Relaxed point defects in CaZr4O9 (C2/m)

Each is one defect in a periodic cell, named by the atoms that it adds and removes. Nearby atoms may have rearranged, and its site needn't be the most stable one. Unless it was free, the lattice is the bulk crystal's, which may come from another functional.

F in place of one O atom (Ca8FO71Zr32, atomic moments summing to 0.7 μB), loosely relaxed in r2SCAN:
112
Lattice="-0.2296 -6.9457 6.1292 0.2296 -6.9457 -6.1292 16.3404 -5.2093 -0.0392" pbc="T T T"
Zr 9.806 -10.462 -5.501
F 2.301 -6.993 -5.26
O 12.984 -10.446 -5.155
O 5.704 -8.757 -5.08
Zr 3.64 -8.801 -4.837
O 10.577 -8.723 -4.728
O 15.814 -12.225 -4.612
Zr 13.764 -12.197 -4.344
Zr 6.428 -10.48 -3.67
Zr 6.387 -6.988 -3.668
O 4.346 -10.474 -3.581
O 4.319 -6.983 -3.638
O 9.403 -10.465 -3.298
O 9.402 -6.98 -3.302
O 2.366 -8.774 -3.214
O 2.341 -5.201 -3.185
Ca 0.146 -8.734 -3.123
Ca 0.131 -5.224 -3.111
O 14.26 -13.911 -2.889
O 7.193 -12.215 -2.892
O 14.265 -10.464 -2.876
O 7.165 -8.741 -2.893
O 12.251 -12.17 -2.585
O 12.23 -8.716 -2.593
Zr 10.188 -12.199 -2.527
Zr 10.153 -8.722 -2.532
Zr 2.893 -10.536 -1.82
Zr 2.818 -7.024 -1.814
O 0.815 -10.562 -1.657
Zr 2.778 -3.514 -1.74
O 0.754 -7.055 -1.636
O 0.725 -3.55 -1.571
O 5.964 -13.931 -1.455
O 5.976 -10.504 -1.451
O 6.007 -6.997 -1.466
Zr 12.924 -10.421 -1.272
Zr 12.894 -6.963 -1.258
Zr 12.981 -13.888 -1.238
O 10.9 -13.926 -1.093
O 10.86 -10.446 -1.103
O 10.84 -6.984 -1.1
O 3.622 -8.776 -1.006
O 3.646 -5.273 -1.009
O 8.873 -15.663 -0.782
O 3.242 -12.367 -0.813
O 8.876 -12.215 -0.781
O 8.848 -8.728 -0.78
O 8.855 -5.235 -0.783
Zr 6.812 -12.216 -0.678
Zr 6.776 -8.744 -0.701
Zr 6.783 -5.247 -0.701
O 13.958 -8.691 -0.552
O 13.927 -15.621 -0.503
O 13.971 -12.125 -0.529
O 13.887 -5.267 -0.507
Ca 16.037 -10.926 -0.177
Ca 15.943 -7.369 -0.175
Ca 0.445 -12.55 0.023
Ca 0.165 -9.198 0.011
O 2.43 -7.033 0.423
O 2.479 -3.558 0.47
Zr 9.58 -13.932 0.631
Zr 9.578 -10.454 0.633
O 2.089 -10.423 0.61
Zr 9.563 -6.988 0.637
O 7.497 -13.953 0.716
O 7.517 -10.477 0.714
O 7.5 -6.982 0.715
O 7.504 -3.51 0.719
O 12.753 -13.898 0.975
O 5.519 -12.2 1.048
O 12.743 -10.45 0.956
O 5.537 -8.748 1.042
O 12.748 -7.001 0.963
O 5.496 -5.254 1.04
Zr 3.42 -5.315 1.135
Zr 3.435 -8.842 1.159
Zr 3.438 -12.039 1.313
O 10.347 -12.189 1.403
O 10.361 -8.72 1.4
O 10.349 -5.254 1.397
O 15.555 -15.678 1.593
O 15.56 -12.232 1.583
O 15.528 -8.756 1.564
Zr 13.518 -15.657 1.8
Zr 13.492 -12.189 1.845
Zr 13.466 -8.735 1.847
Zr 6.207 -7 2.448
Zr 6.213 -10.452 2.461
O 4.132 -7.036 2.476
O 4.124 -10.447 2.598
O 9.176 -10.447 2.843
O 9.186 -6.992 2.84
O 2.165 -5.29 2.821
O 2.136 -8.779 2.89
Ca -0.093 -8.707 3.035
Ca -0.089 -5.246 3.014
O 6.946 -12.198 3.241
O 14.031 -13.93 3.282
O 14.018 -10.474 3.252
O 6.967 -8.715 3.25
O 12.008 -12.206 3.534
O 12.037 -8.712 3.545
Zr 9.936 -12.187 3.605
Zr 9.968 -8.72 3.617
Zr 2.653 -7.045 4.04
O 0.601 -7.034 4.485
O 5.776 -10.442 4.681
Zr 12.751 -10.437 4.915
O 10.667 -10.453 5.036
O 3.206 -8.588 5.284
Zr 6.568 -8.716 5.447

Sc in place of one Zr atom (Ca8O72ScZr31, charge -1), loosely relaxed in r2SCAN:
112
Lattice="-0.2296 -6.9457 6.1292 0.2296 -6.9457 -6.1292 16.3404 -5.2093 -0.0392" pbc="T T T"
Zr 9.8 -10.385 -5.492
O 12.945 -10.388 -5.152
O 5.71 -8.663 -5.108
Zr 3.625 -8.677 -4.948
O 10.57 -8.649 -4.726
O 15.8 -12.034 -4.501
Zr 13.729 -12.099 -4.31
Zr 6.4 -10.384 -3.68
O 4.334 -6.904 -3.664
Zr 6.4 -6.913 -3.679
O 4.337 -10.38 -3.611
O 2.285 -5.095 -3.379
O 9.415 -10.385 -3.287
O 2.304 -8.68 -3.35
O 9.416 -6.911 -3.285
Ca 16.432 -13.813 -3.016
Ca 16.415 -10.372 -3.003
O 14.219 -13.839 -2.882
O 7.168 -12.118 -2.902
O 14.206 -10.364 -2.887
O 7.167 -8.653 -2.908
O 12.24 -12.115 -2.584
O 12.242 -8.636 -2.582
Zr 10.188 -12.121 -2.516
Zr 10.189 -8.648 -2.517
Sc 2.832 -6.88 -1.985
Zr 2.852 -10.319 -1.888
Zr 2.845 -3.448 -1.89
O 0.791 -10.305 -1.601
O 0.766 -6.815 -1.6
O 0.785 -3.361 -1.605
O 6.011 -13.856 -1.458
O 5.996 -10.382 -1.461
O 6.018 -6.914 -1.476
Zr 12.957 -13.873 -1.219
Zr 12.958 -10.397 -1.218
Zr 12.963 -6.926 -1.226
O 10.873 -13.859 -1.082
O 10.874 -10.383 -1.084
O 10.877 -6.91 -1.083
O 3.571 -12.116 -1.013
O 3.533 -8.611 -0.997
O 3.535 -5.186 -1.014
O 8.857 -15.598 -0.78
O 8.858 -12.121 -0.78
O 8.857 -8.647 -0.784
O 8.856 -5.177 -0.784
Zr 6.793 -12.116 -0.7
Zr 6.79 -8.646 -0.703
Zr 6.788 -5.179 -0.703
O 13.911 -15.613 -0.486
O 13.907 -12.137 -0.486
O 13.924 -8.665 -0.492
O 13.951 -5.203 -0.498
Ca 0.281 -8.07 0.12
Ca 0.265 -4.66 0.14
Ca 0.161 -1.16 0.105
Ca 0.293 -11.57 0.177
O 2.34 -13.885 0.47
O 2.376 -10.403 0.475
O 2.365 -3.474 0.479
Zr 9.571 -13.857 0.64
Zr 9.573 -10.384 0.639
O 2.306 -6.932 0.614
Zr 9.57 -6.912 0.636
O 7.496 -13.861 0.722
O 7.499 -10.378 0.718
O 7.496 -6.912 0.717
O 7.495 -3.445 0.718
O 12.714 -13.851 0.987
O 5.491 -12.11 1.021
O 12.714 -10.371 0.986
O 5.481 -8.64 1.024
O 12.719 -6.902 0.98
O 5.476 -5.189 1.022
Zr 3.415 -12.149 1.185
Zr 3.401 -8.655 1.176
Zr 3.393 -5.223 1.17
O 10.34 -12.12 1.405
O 10.336 -8.646 1.405
O 10.336 -5.177 1.403
O 15.567 -15.518 1.623
O 15.568 -12.023 1.62
O 15.58 -8.556 1.615
Zr 13.501 -15.576 1.807
Zr 13.504 -12.095 1.806
Zr 13.509 -8.622 1.811
O 4.112 -10.384 2.515
Zr 6.178 -10.385 2.452
O 4.113 -6.911 2.537
Zr 6.182 -6.911 2.456
O 9.184 -10.384 2.845
O 2.087 -8.65 2.82
O 9.178 -6.912 2.845
O 2.082 -5.141 2.818
Ca 16.201 -13.842 3.078
Ca 16.196 -10.349 3.11
O 13.996 -13.837 3.244
O 6.937 -12.12 3.222
O 13.991 -10.356 3.244
O 6.938 -8.649 3.229
O 12.013 -8.641 3.548
Zr 9.962 -12.119 3.614
O 12.018 -12.114 3.551
Zr 9.961 -8.646 3.614
Zr 2.614 -6.891 4.232
O 0.563 -6.848 4.495
O 5.772 -10.386 4.667
Zr 12.736 -10.403 4.907
O 10.648 -10.387 5.045
O 3.346 -8.645 5.112
Zr 6.561 -8.651 5.431

Sc in place of one Zr atom (Ca8O72ScZr31, charge +1), loosely relaxed in r2SCAN:
112
Lattice="-0.2296 -6.9457 6.1292 0.2296 -6.9457 -6.1292 16.3404 -5.2093 -0.0392" pbc="T T T"
Zr 9.806 -10.382 -5.49
O 12.968 -10.4 -5.153
O 5.696 -8.703 -5.073
Zr 3.642 -8.642 -4.95
O 10.57 -8.643 -4.728
O 15.822 -12.084 -4.545
Zr 13.743 -12.104 -4.276
Zr 6.406 -10.376 -3.674
O 4.389 -6.868 -3.669
Zr 6.454 -6.921 -3.669
O 4.272 -10.477 -3.585
O 2.324 -5.104 -3.393
O 9.411 -10.39 -3.29
O 9.383 -6.913 -3.296
O 2.457 -8.621 -3.22
Ca 0.204 -8.65 -3.126
Ca 16.425 -10.391 -3.019
O 7.151 -12.092 -2.876
O 14.227 -10.366 -2.895
O 7.185 -8.671 -2.893
O 14.318 -13.842 -2.815
O 12.259 -12.141 -2.589
O 12.243 -8.645 -2.585
Zr 10.195 -12.121 -2.525
Zr 10.181 -8.652 -2.529
Sc 2.838 -6.817 -2.103
Zr 2.837 -3.453 -1.857
O 0.951 -10.4 -1.701
Zr 2.96 -10.103 -1.708
O 0.811 -6.824 -1.553
O 0.807 -3.38 -1.619
O 5.979 -13.847 -1.467
O 6.046 -6.915 -1.473
O 5.882 -10.343 -1.436
Zr 12.913 -13.894 -1.252
O 3.423 -12.083 -1.239
Zr 12.973 -10.387 -1.224
Zr 12.904 -6.949 -1.25
O 10.849 -13.857 -1.09
O 10.89 -10.395 -1.099
O 10.848 -6.926 -1.091
O 3.516 -5.225 -0.957
O 8.852 -15.596 -0.78
O 8.858 -12.119 -0.784
O 8.87 -8.662 -0.783
O 8.875 -5.17 -0.78
Zr 6.8 -12.1 -0.716
Zr 6.819 -8.643 -0.686
O 3.367 -8.326 -0.722
Zr 6.833 -5.175 -0.718
O 13.915 -15.6 -0.496
O 13.913 -12.152 -0.513
O 13.924 -8.636 -0.489
O 13.939 -5.227 -0.522
Ca 15.943 -13.29 -0.191
Ca 15.922 -6.514 -0.202
Ca 0.435 -11.679 0.155
Ca 0.372 -4.772 0.169
O 2.496 -13.851 0.433
O 2.508 -10.415 0.466
O 2.405 -3.437 0.498
Zr 9.557 -13.859 0.633
Zr 9.593 -10.387 0.626
Zr 9.574 -6.915 0.648
O 7.472 -13.862 0.701
O 7.511 -10.385 0.694
O 7.498 -6.924 0.722
O 7.503 -3.424 0.727
O 12.743 -13.868 0.984
O 5.498 -12.076 0.987
O 12.713 -10.372 0.964
O 12.754 -6.901 1.005
O 1.885 -6.501 1.013
O 5.55 -5.149 1.014
O 5.512 -8.676 1.06
Zr 3.528 -5.098 1.126
Zr 3.474 -12.152 1.16
Zr 3.463 -8.697 1.33
O 10.358 -12.128 1.401
O 10.343 -8.648 1.411
O 10.347 -5.18 1.405
O 15.606 -15.564 1.547
O 15.462 -12.072 1.635
O 15.581 -8.62 1.594
Zr 13.53 -15.597 1.801
Zr 13.427 -12.101 1.842
Zr 13.513 -8.645 1.813
O 1.821 -5.742 2.302
O 4.113 -6.891 2.434
O 4.136 -10.37 2.54
Zr 6.236 -10.375 2.452
Zr 6.208 -6.905 2.461
O 9.161 -10.387 2.835
O 9.158 -6.907 2.845
O 2.141 -8.658 2.904
Ca -0.092 -8.648 2.975
Ca 16.113 -10.404 3.131
O 6.969 -12.125 3.207
O 13.945 -10.355 3.24
O 6.952 -8.634 3.245
O 14.04 -13.884 3.294
O 12.011 -8.61 3.545
Zr 9.94 -12.121 3.601
O 12.005 -12.145 3.557
Zr 9.947 -8.648 3.608
Zr 2.594 -6.996 4.306
O 0.554 -6.889 4.553
O 5.797 -10.396 4.659
Zr 12.732 -10.4 4.927
O 10.653 -10.376 5.033
O 3.417 -8.688 5.129
Zr 6.565 -8.649 5.432

Sc in place of one Zr atom (Ca8O72ScZr31, atomic moments summing to 0.9 μB), loosely relaxed in r2SCAN:
112
Lattice="-0.2296 -6.9457 6.1292 0.2296 -6.9457 -6.1292 16.3404 -5.2093 -0.0392" pbc="T T T"
Zr 9.794 -10.46 -5.484
O 12.966 -10.472 -5.132
O 5.75 -8.754 -5.114
Zr 3.696 -8.705 -4.969
O 10.566 -8.72 -4.727
O 15.792 -12.254 -4.524
Zr 13.72 -12.215 -4.272
Zr 6.416 -10.465 -3.681
O 4.378 -7.01 -3.677
Zr 6.443 -6.986 -3.679
O 4.337 -10.472 -3.61
O 2.314 -8.78 -3.385
O 9.405 -10.46 -3.284
O 9.399 -6.986 -3.29
O 2.384 -5.234 -3.313
Ca 0.162 -5.262 -3.104
Ca 16.424 -13.933 -3.003
O 14.215 -13.951 -2.88
O 7.159 -12.196 -2.899
O 7.184 -8.731 -2.908
O 14.274 -10.46 -2.848
O 12.25 -12.186 -2.571
O 12.238 -8.739 -2.582
Zr 10.181 -12.196 -2.513
Zr 10.18 -8.72 -2.521
Sc 2.853 -7.029 -2.113
Zr 2.86 -10.439 -1.85
Zr 2.859 -3.638 -1.833
O 0.816 -10.511 -1.609
O 0.807 -7.067 -1.577
O 0.816 -3.583 -1.614
O 5.997 -13.936 -1.472
O 5.985 -10.443 -1.463
O 6.026 -6.988 -1.476
O 5.985 -3.535 -1.462
Zr 12.971 -13.916 -1.21
Zr 12.931 -10.425 -1.236
Zr 12.963 -6.974 -1.21
O 10.885 -13.925 -1.086
O 10.863 -10.458 -1.083
O 10.883 -6.986 -1.089
O 3.623 -12.189 -1.029
O 3.423 -8.627 -0.919
O 3.421 -5.406 -0.893
O 8.855 -15.659 -0.783
O 8.854 -12.197 -0.787
O 8.865 -8.712 -0.78
O 8.864 -5.263 -0.778
Zr 6.785 -12.192 -0.706
Zr 6.808 -8.719 -0.704
Zr 6.799 -5.26 -0.692
O 13.892 -15.674 -0.482
O 13.951 -12.145 -0.51
O 13.901 -8.715 -0.482
O 13.942 -5.2 -0.51
Ca 15.978 -17.863 -0.171
Ca 16.097 -11.019 -0.126
Ca 0.437 -9.15 0.181
Ca 0.368 -2.261 0.179
O 2.464 -13.948 0.429
O 2.429 -10.458 0.478
O 2.425 -3.469 0.466
Zr 9.565 -13.93 0.629
Zr 9.566 -10.458 0.64
Zr 9.572 -6.983 0.638
O 7.491 -13.924 0.706
O 7.5 -10.46 0.709
O 7.493 -6.978 0.725
O 7.502 -3.529 0.711
O 2.014 -7.021 0.755
O 12.732 -13.923 0.973
O 5.488 -12.169 1.027
O 12.735 -10.462 1
O 5.505 -8.733 1.024
O 12.729 -6.973 0.981
O 5.465 -5.238 1.024
Zr 3.41 -12.2 1.149
Zr 3.449 -8.754 1.233
Zr 3.383 -5.207 1.222
O 10.34 -12.196 1.404
O 10.339 -8.719 1.406
O 10.348 -5.249 1.409
O 15.581 -15.716 1.57
O 15.509 -12.262 1.649
O 15.57 -8.767 1.587
Zr 13.517 -15.675 1.809
Zr 13.51 -8.726 1.818
Zr 13.472 -12.213 1.86
Zr 6.174 -6.986 2.449
Zr 6.189 -10.466 2.451
O 4.11 -10.43 2.528
O 4.095 -6.997 2.471
O 9.173 -10.457 2.841
O 2.056 -8.71 2.788
O 9.175 -6.981 2.845
O 2.125 -5.268 2.868
Ca -0.084 -5.247 3.016
Ca 16.176 -13.944 3.121
O 6.961 -12.193 3.225
O 6.936 -8.727 3.228
O 13.97 -13.963 3.252
O 14.035 -10.452 3.302
O 12.006 -8.732 3.549
Zr 9.936 -12.198 3.61
O 12.005 -12.182 3.561
Zr 9.945 -8.717 3.608
Zr 2.596 -7.003 4.28
O 0.549 -7.03 4.536
Zr 12.674 -10.425 4.891
O 10.616 -10.452 5.044
O 3.366 -8.763 5.067
Zr 6.566 -8.731 5.412

One interstitial Co atom (Ca8CoO72Zr32, charge +3), loosely relaxed in r2SCAN:
113
Lattice="-0.2296 -6.9457 6.1292 0.2296 -6.9457 -6.1292 16.3404 -5.2093 -0.0392" pbc="T T T"
Zr 9.775 -10.378 -5.429
O 12.911 -10.368 -5.146
O 5.713 -8.62 -5.085
Zr 3.645 -8.676 -4.914
O 15.741 -12.081 -4.544
Zr 13.691 -12.1 -4.379
Zr 6.402 -10.382 -3.658
Zr 6.419 -6.87 -3.665
O 4.332 -10.368 -3.617
O 4.339 -6.895 -3.591
O 9.469 -6.847 -3.363
O 9.388 -10.377 -3.31
O 2.304 -8.611 -3.306
O 2.289 -5.153 -3.328
Ca 16.411 -13.825 -2.959
Ca 16.401 -10.385 -3.026
O 7.141 -12.145 -2.907
O 14.191 -10.365 -2.924
O 7.144 -8.62 -2.907
O 14.167 -13.958 -2.844
Zr 10.212 -12.126 -2.597
O 12.27 -12.138 -2.583
Zr 10.218 -8.628 -2.595
O 12.276 -8.613 -2.574
Zr 2.884 -10.361 -1.866
Zr 2.859 -6.887 -1.883
Zr 2.832 -3.422 -1.88
O 0.835 -10.311 -1.571
O 0.805 -6.836 -1.579
O 0.789 -3.396 -1.608
O 5.981 -13.904 -1.473
O 5.98 -10.382 -1.488
O 5.985 -6.86 -1.474
Zr 12.967 -10.39 -1.304
Zr 12.971 -13.741 -1.158
O 10.867 -10.377 -1.247
Zr 12.989 -7.042 -1.153
O 10.883 -13.906 -1.131
O 10.897 -6.849 -1.128
O 3.635 -12.116 -0.988
O 3.63 -8.632 -1.005
O 3.585 -5.162 -1.014
O 8.817 -12.155 -0.879
O 8.82 -8.602 -0.881
O 8.827 -15.531 -0.656
Zr 6.711 -12.147 -0.722
Zr 6.713 -8.615 -0.724
O 8.826 -5.236 -0.659
Zr 6.736 -5.158 -0.648
O 13.721 -15.564 -0.53
O 13.933 -12.059 -0.459
O 13.97 -8.74 -0.462
O 13.71 -5.206 -0.533
Ca 0.228 -4.705 0.128
Ca 0.336 -11.629 0.179
Ca 0.37 -8.17 0.202
Ca 0.372 -1.252 0.217
Zr 9.386 -10.379 0.271
O 2.398 -13.874 0.5
O 2.401 -10.401 0.491
O 2.402 -6.939 0.491
O 2.36 -3.464 0.499
Zr 9.579 -13.788 0.638
Zr 9.577 -6.967 0.635
O 7.504 -13.791 0.726
O 7.416 -10.384 0.664
O 7.498 -6.972 0.726
O 7.466 -3.44 0.716
O 12.71 -13.78 1.003
O 12.723 -6.971 0.998
O 5.471 -5.199 1.043
O 5.491 -12.121 1.083
O 12.682 -10.362 1.056
O 5.491 -8.655 1.079
Zr 3.419 -12.15 1.217
O 10.409 -11.909 1.193
O 10.395 -8.841 1.201
Zr 3.424 -8.671 1.222
Zr 3.397 -5.2 1.206
O 10.359 -15.555 1.412
O 10.358 -5.201 1.411
O 15.517 -15.494 1.575
O 15.642 -12.032 1.622
O 15.651 -8.546 1.633
Zr 13.465 -15.562 1.752
Zr 13.617 -12.107 1.846
Zr 13.629 -8.607 1.861
Co 11.152 -10.371 2.151
O 4.107 -10.383 2.546
Zr 6.17 -10.384 2.473
O 4.111 -6.929 2.533
Zr 6.187 -6.948 2.462
O 9.336 -10.382 2.82
O 2.067 -8.635 2.813
O 9.233 -6.959 2.763
O 2.122 -5.164 2.857
Ca 16.178 -13.849 3.154
O 7.09 -8.683 3.249
Ca -0.097 -5.154 3.187
O 13.936 -13.706 3.28
O 7.085 -12.081 3.251
O 11.812 -11.767 3.298
O 14.032 -10.35 3.281
O 11.799 -8.97 3.309
Zr 9.755 -12.151 3.782
Zr 9.74 -8.604 3.773
Zr 2.64 -6.891 4.259
O 0.595 -6.864 4.561
O 5.763 -10.38 4.659
Zr 12.649 -10.382 4.906
O 10.547 -10.385 5.137
O 3.347 -8.655 5.134
Zr 6.511 -8.658 5.481

One interstitial Co atom (Ca8CoO72Zr32, charge +1, atomic moments summing to 2 μB), loosely relaxed in r2SCAN:
113
Lattice="-0.2296 -6.9457 6.1292 0.2296 -6.9457 -6.1292 16.3404 -5.2093 -0.0392" pbc="T T T"
Zr 9.814 -10.383 -5.478
O 12.969 -10.381 -5.139
O 5.747 -8.626 -5.077
Zr 3.659 -8.625 -4.991
O 10.58 -8.643 -4.712
O 15.768 -12.046 -4.532
Zr 13.706 -12.098 -4.278
O 4.355 -10.367 -3.657
Zr 6.445 -10.381 -3.694
O 4.369 -6.909 -3.58
Zr 6.44 -6.947 -3.636
O 2.324 -8.598 -3.369
O 9.417 -10.383 -3.282
O 9.396 -6.906 -3.271
Ca 16.447 -13.821 -3.182
O 2.317 -5.214 -3.186
Ca 16.442 -10.382 -3.095
O 7.221 -12.113 -2.886
O 14.241 -10.358 -2.863
O 7.225 -8.657 -2.88
O 14.241 -13.828 -2.837
O 12.239 -12.11 -2.571
O 12.248 -8.64 -2.567
Zr 10.175 -12.117 -2.514
Zr 10.183 -8.646 -2.511
Zr 2.768 -10.351 -2.169
Zr 2.806 -6.923 -1.793
Zr 2.836 -3.411 -1.784
O 0.761 -10.298 -1.689
O 0.748 -6.877 -1.615
O 0.76 -3.36 -1.628
O 6.076 -10.382 -1.478
O 6.024 -13.826 -1.448
O 6.038 -6.934 -1.444
Zr 12.908 -13.881 -1.223
Zr 12.931 -10.404 -1.234
Zr 12.925 -6.95 -1.234
O 10.858 -13.862 -1.074
O 3.557 -12.018 -1.071
O 10.872 -10.381 -1.084
O 10.867 -6.915 -1.076
O 3.549 -8.733 -1.044
O 3.652 -5.197 -1.002
O 8.85 -15.583 -0.763
O 8.906 -12.123 -0.751
O 8.904 -8.64 -0.75
O 8.853 -5.189 -0.761
Zr 6.87 -12.137 -0.676
Zr 6.866 -8.628 -0.668
Zr 6.793 -5.177 -0.689
O 13.915 -15.584 -0.484
O 13.954 -12.141 -0.524
O 13.981 -8.681 -0.518
O 13.947 -5.22 -0.502
Ca 15.976 -13.37 -0.179
Co 4.473 -10.391 -0.246
Ca 16.024 -6.341 -0.186
Ca 16.106 -9.845 -0.106
Ca 0.344 -11.575 0.069
O 2.441 -6.938 0.443
O 2.474 -3.441 0.422
O 2.433 -13.817 0.461
O 7.495 -13.807 0.737
Zr 9.58 -13.849 0.667
O 2.362 -10.439 0.654
O 7.531 -10.376 0.736
Zr 9.596 -10.382 0.672
O 7.49 -6.959 0.745
Zr 9.579 -6.918 0.664
O 7.51 -3.437 0.736
O 12.746 -13.842 0.996
O 5.433 -11.985 0.97
O 12.734 -10.375 0.969
O 5.406 -8.78 0.971
O 12.746 -6.913 0.982
Zr 3.424 -5.196 1.139
O 5.513 -5.184 1.053
Zr 3.314 -8.621 1.3
Zr 3.374 -12.177 1.353
O 10.374 -12.122 1.437
O 10.372 -8.645 1.436
O 10.358 -5.178 1.413
O 15.58 -15.525 1.565
O 15.515 -12.061 1.591
O 15.513 -8.588 1.614
Zr 13.52 -15.577 1.817
Zr 13.454 -12.09 1.869
Zr 13.455 -8.629 1.864
Zr 6.15 -10.375 2.496
O 4.116 -6.901 2.531
Zr 6.186 -6.872 2.484
O 4.087 -10.383 2.678
O 2.067 -5.16 2.741
O 9.18 -10.385 2.869
O 2.109 -8.574 2.949
O 9.175 -6.913 2.855
Ca 16.178 -10.379 3.02
Ca -0.095 -8.629 3.009
O 6.913 -12.125 3.227
O 6.914 -8.629 3.223
O 14.038 -13.845 3.292
O 13.972 -10.373 3.262
Zr 9.951 -12.121 3.638
O 12.018 -12.137 3.581
Zr 9.943 -8.648 3.635
O 12.013 -8.633 3.576
Zr 2.612 -6.852 4.305
O 0.552 -6.782 4.528
O 5.816 -10.377 4.698
Zr 12.736 -10.398 4.934
O 10.654 -10.385 5.06
O 3.427 -8.594 5.135
Zr 6.563 -8.634 5.439

One interstitial Co atom (Ca8CoO72Zr32, charge +2, atomic moments summing to 2.9 μB), loosely relaxed in r2SCAN:
113
Lattice="-0.2296 -6.9457 6.1292 0.2296 -6.9457 -6.1292 16.3404 -5.2093 -0.0392" pbc="T T T"
Zr 9.775 -10.438 -5.473
O 12.884 -10.418 -5.161
O 5.688 -8.714 -5.081
Zr 3.63 -8.679 -4.934
O 10.525 -8.681 -4.717
O 15.781 -12.259 -4.514
Zr 13.7 -12.204 -4.374
Zr 6.401 -10.436 -3.666
O 4.321 -10.445 -3.611
O 4.307 -6.976 -3.598
Zr 6.371 -6.969 -3.648
O 2.306 -8.721 -3.317
O 9.342 -6.945 -3.302
O 2.304 -5.252 -3.313
O 9.429 -10.429 -3.249
O 14.226 -14.01 -2.977
Ca 16.432 -13.918 -3.032
Ca 16.424 -10.456 -3.037
O 14.215 -10.414 -2.973
O 7.165 -12.176 -2.898
O 7.176 -8.699 -2.888
O 12.239 -12.21 -2.712
O 12.2 -8.711 -2.562
Zr 10.179 -12.186 -2.537
Zr 10.124 -8.656 -2.537
Zr 2.871 -10.456 -1.891
Zr 2.846 -6.988 -1.89
Zr 2.861 -3.525 -1.885
O 0.818 -10.473 -1.606
O 0.786 -7.025 -1.599
O 0.803 -3.583 -1.603
O 5.959 -13.921 -1.475
O 5.957 -10.433 -1.475
Zr 13.015 -13.99 -1.367
Zr 13.025 -10.358 -1.351
O 5.97 -6.97 -1.448
Zr 12.895 -6.965 -1.177
O 10.809 -6.982 -1.098
O 10.934 -13.743 -0.977
O 3.583 -12.182 -1.011
O 10.946 -10.642 -0.971
O 3.58 -8.704 -1.012
O 3.582 -5.241 -1.006
O 8.846 -15.589 -0.776
O 8.789 -12.181 -0.756
O 8.851 -8.776 -0.779
O 8.832 -5.234 -0.775
Zr 6.728 -12.178 -0.711
Zr 6.751 -8.709 -0.7
Zr 6.762 -5.233 -0.692
O 13.793 -12.178 -0.6
O 13.873 -15.625 -0.465
O 13.894 -8.713 -0.471
O 13.845 -5.225 -0.449
Ca 0.262 -12.727 0.145
Ca 0.259 -2.308 0.149
Co 11.793 -12.185 0.191
Ca 0.317 -9.208 0.165
Ca 0.336 -5.73 0.182
O 2.361 -13.885 0.487
O 2.377 -10.411 0.492
O 2.374 -6.944 0.487
O 2.357 -3.479 0.492
Zr 9.431 -13.952 0.638
Zr 9.432 -10.41 0.639
O 7.407 -13.93 0.718
O 7.409 -10.426 0.716
O 7.493 -6.992 0.72
Zr 9.546 -6.979 0.655
O 7.493 -3.471 0.724
O 5.467 -8.69 1.048
O 12.66 -7.021 0.966
O 5.487 -5.227 1.042
O 12.729 -13.807 1.064
O 5.455 -12.176 1.051
O 12.743 -10.566 1.058
Zr 3.4 -12.148 1.195
Zr 3.417 -8.669 1.198
Zr 3.426 -5.203 1.201
O 10.287 -12.181 1.405
O 10.296 -8.737 1.412
O 10.282 -5.237 1.4
O 15.554 -15.694 1.608
O 15.637 -12.26 1.649
O 15.565 -8.829 1.598
Zr 13.495 -15.64 1.768
Zr 13.502 -8.768 1.774
Zr 13.662 -12.207 2.106
O 4.085 -10.442 2.535
Zr 6.148 -10.444 2.483
O 4.097 -6.962 2.521
Zr 6.176 -6.973 2.466
O 9.111 -10.469 2.828
O 2.093 -8.723 2.817
O 2.091 -5.248 2.81
O 9.189 -6.99 2.877
O 6.909 -12.179 3.248
Ca -0.105 -8.76 3.167
O 6.943 -8.712 3.244
Ca -0.104 -5.206 3.174
O 14.02 -13.931 3.336
O 14.022 -10.471 3.338
O 11.986 -12.188 3.616
Zr 9.894 -8.759 3.596
O 11.971 -8.723 3.559
Zr 9.905 -12.181 3.662
Zr 2.63 -6.99 4.238
O 0.575 -7.035 4.514
O 5.737 -10.442 4.685
O 10.579 -10.435 5.031
Zr 12.665 -10.439 4.951
O 3.342 -8.713 5.125
Zr 6.518 -8.703 5.433
